Relaxed surfaces of NaZr2N3 (I4/mmm)

Miller indices refer to the conventional cell with roughly a = 4.0 Å, c = 11.2 Å. A slab's termination, or an adsorbate's site, needn't be the most stable one. Unless it was free, the lattice is the bulk crystal's, which may come from another functional.

A (101) slab (24 N, 8 Na and 16 Zr atoms), relaxed in r2SCAN:
48
Lattice="6.3101 0 0 2.5959 7.667 0 0 0 30.2329" pbc="T T F"
Na 6.004 0.089 8.108
N 3.24 1.03 8.443
N 4.453 4.911 8.481
Zr 4.453 2.793 8.797
Zr 5.737 6.579 8.831
N 6.208 2.064 9.509
N 7.558 6.107 9.562
Zr 1.792 1.549 10.054
Zr 3.06 5.354 10.077
N 3.186 3.189 10.372
N 4.432 7.052 10.356
Na 5.003 0.471 11.266
Na 6.272 4.249 11.287
N 1.839 1.519 12.235
N 3.162 5.335 12.259
Zr 4.503 7.025 12.537
Zr 3.21 3.183 12.551
N 5.002 2.586 13.243
N 6.287 6.413 13.249
Zr 6.804 1.969 13.895
Zr 8.1 5.804 13.894
N 1.848 3.647 14.166
N 3.155 7.478 14.166
Na 3.706 0.855 15.143
Na 5.02 4.736 15.09
N 6.878 1.944 16.067
N 8.167 5.78 16.067
Zr 1.922 3.622 16.338
Zr 3.222 7.455 16.339
N 3.725 3.005 16.989
N 5.035 6.846 16.984
Zr 5.516 2.409 17.682
Zr 6.819 6.233 17.696
N 5.565 0.256 17.974
N 6.888 4.073 17.998
Na 2.455 1.342 18.946
Na 3.723 5.12 18.966
N 5.54 2.402 19.861
N 6.89 6.206 19.877
Zr 5.666 0.237 20.156
Zr 6.935 4.043 20.179
N 2.519 3.527 20.724
N 3.765 7.151 20.671
Zr 4.274 2.798 21.436
Zr 5.585 6.68 21.402
N 4.274 0.68 21.752
N 5.486 4.561 21.789
Na 2.723 5.502 22.125

A (101) slab (12 N, 4 Na and 8 Zr atoms), relaxed in r2SCAN with the first 9 atoms held:
24
Lattice="4.0473 0 0 -2.0236 5.9768 0 0 0 29.2809" pbc="T T F"
N 2.024 1.276 12.26
Zr 0 2.022 12.529
N 0 3.921 13.212
Zr 0 5.821 13.896
N 0 0.59 14.164
Na 2.024 3.236 15.116
N 0 5.882 16.069
Zr 0 0.651 16.337
N 0 2.551 17.021
Na 2.024 5.707 7.999
N 2.024 2.729 8.439
Zr 0 3.33 8.798
N 0 5.303 9.314
Zr 2.024 1.222 10.088
N 0 1.963 10.329
Na 2.024 4.543 11.594
Zr 0 4.443 17.739
N 2.024 5.199 17.946
Na 2.024 1.878 19.095
N 0 4.555 19.86
Zr 2.024 5.328 20.192
N 0 1.351 20.522
Zr 0 3.133 21.42
N 2.024 3.794 21.699

A (100) slab (18 N, 6 Na and 12 Zr atoms), relaxed in r2SCAN:
36
Lattice="4.0473 0 0 0 11.2477 0 0 0 25.1182" pbc="T T F"
N 2.024 2.912 7.515
N 2.024 8.335 7.515
Zr 0 3.676 7.639
Zr 0 7.572 7.639
Na 0 0 7.886
N 0 5.624 8.01
N 2.024 0 9.378
Zr 2.024 2.038 9.478
N 0 2.815 9.527
Na 2.024 5.624 9.491
N 0 8.432 9.527
Zr 2.024 9.209 9.478
N 2.024 2.824 11.542
N 2.024 8.424 11.542
Zr 0 3.613 11.574
Zr 0 7.635 11.574
Na 0 0 11.654
N 0 5.624 11.702
N 2.024 0 13.416
Zr 2.024 2.011 13.545
Na 2.024 5.624 13.464
Zr 2.024 9.237 13.545
N 0 2.8 13.576
N 0 8.448 13.576
Na 0 0 15.627
N 2.024 2.808 15.592
Zr 0 3.586 15.641
Zr 0 7.662 15.641
N 2.024 8.439 15.592
N 0 5.624 15.74
N 2.024 0 17.108
Na 2.024 5.624 17.232
Zr 2.024 1.948 17.479
Zr 2.024 9.3 17.479
N 0 2.711 17.603
N 0 8.536 17.603

A (213) slab (42 N, 14 Na and 28 Zr atoms), relaxed in r2SCAN:
84
Lattice="9.05 0 0 -1.81 12.4898 0 0 0 26.5354" pbc="T T F"
Zr 7.871 3.062 7.63
Zr 6.982 9.257 7.694
N 6.139 3.992 7.92
N 5.259 10.239 8.015
Na 5.486 0.884 8.068
N 7.851 1.233 8.442
N 7.293 7.537 8.628
N -0.241 4.267 8.847
N -1.097 10.578 8.772
Zr 6.257 11.841 9.244
Zr 4.493 3.822 9.257
Zr 7.166 5.617 9.273
Zr 3.597 10.006 9.316
Na 0.7 7.971 9.446
Na 1.819 1.785 9.518
N 2.736 4.822 9.642
N 1.859 11.102 9.607
N 4.329 1.901 9.909
N 3.372 8.264 10.257
N 5.429 5.207 10.466
N 4.513 11.482 10.458
Zr 0.007 10.815 10.627
Zr 0.914 4.558 10.669
Zr 4.463 0.121 10.901
Na 7.434 2.423 10.876
Zr 3.562 6.377 10.908
Na 6.506 8.641 10.929
N 8.126 5.725 11.186
N 7.227 11.989 11.157
N 0.915 2.756 11.625
N -0.017 9.024 11.617
N 0.878 12.288 12.041
N 1.785 6.023 12.064
Zr 6.338 5.353 12.413
Zr 5.439 11.612 12.4
Zr 0.909 0.93 12.504
Zr 0.006 7.18 12.496
Na 2.556 9.373 12.451
Na 3.488 3.227 12.596
N 5.422 0.211 12.869
N 4.519 6.436 12.874
N 6.283 3.529 13.266
N 5.482 9.798 13.27
N 8.153 0.627 13.666
N 7.246 6.891 13.662
Na -0.773 10.1 13.94
Zr 2.709 6.147 14.039
Zr 1.806 12.397 14.031
Zr 6.326 1.715 14.136
Na 0.159 3.954 14.084
Zr 5.427 7.974 14.123
N 1.837 1.039 14.494
N 0.93 7.304 14.471
N 2.732 4.303 14.918
N 1.8 10.571 14.91
N 3.639 7.602 15.349
N 4.538 1.338 15.379
Zr 0.062 0.716 15.635
Na 5.259 4.686 15.606
Zr -0.847 6.95 15.627
Na 4.331 10.904 15.66
Zr 2.708 2.512 15.909
Zr 1.801 8.769 15.867
N 7.252 1.845 16.077
N 6.336 8.121 16.07
N -0.657 5.063 16.279
N -1.614 11.426 16.627
N 0.856 2.225 16.929
N -0.021 8.505 16.893
Na 0.896 11.542 17.018
Na 2.015 5.356 17.089
Zr 8.168 3.321 17.219
Zr 5.508 1.486 17.291
Zr 4.598 7.71 17.262
Zr 7.272 9.505 17.278
N 2.956 9.06 17.688
N 3.812 2.749 17.763
N 4.472 5.79 17.908
N 3.914 12.094 18.094
N 6.506 3.088 18.52
Na 6.279 12.443 18.468
N 5.626 9.335 18.615
Zr 4.783 4.07 18.842
Zr 3.894 10.265 18.905
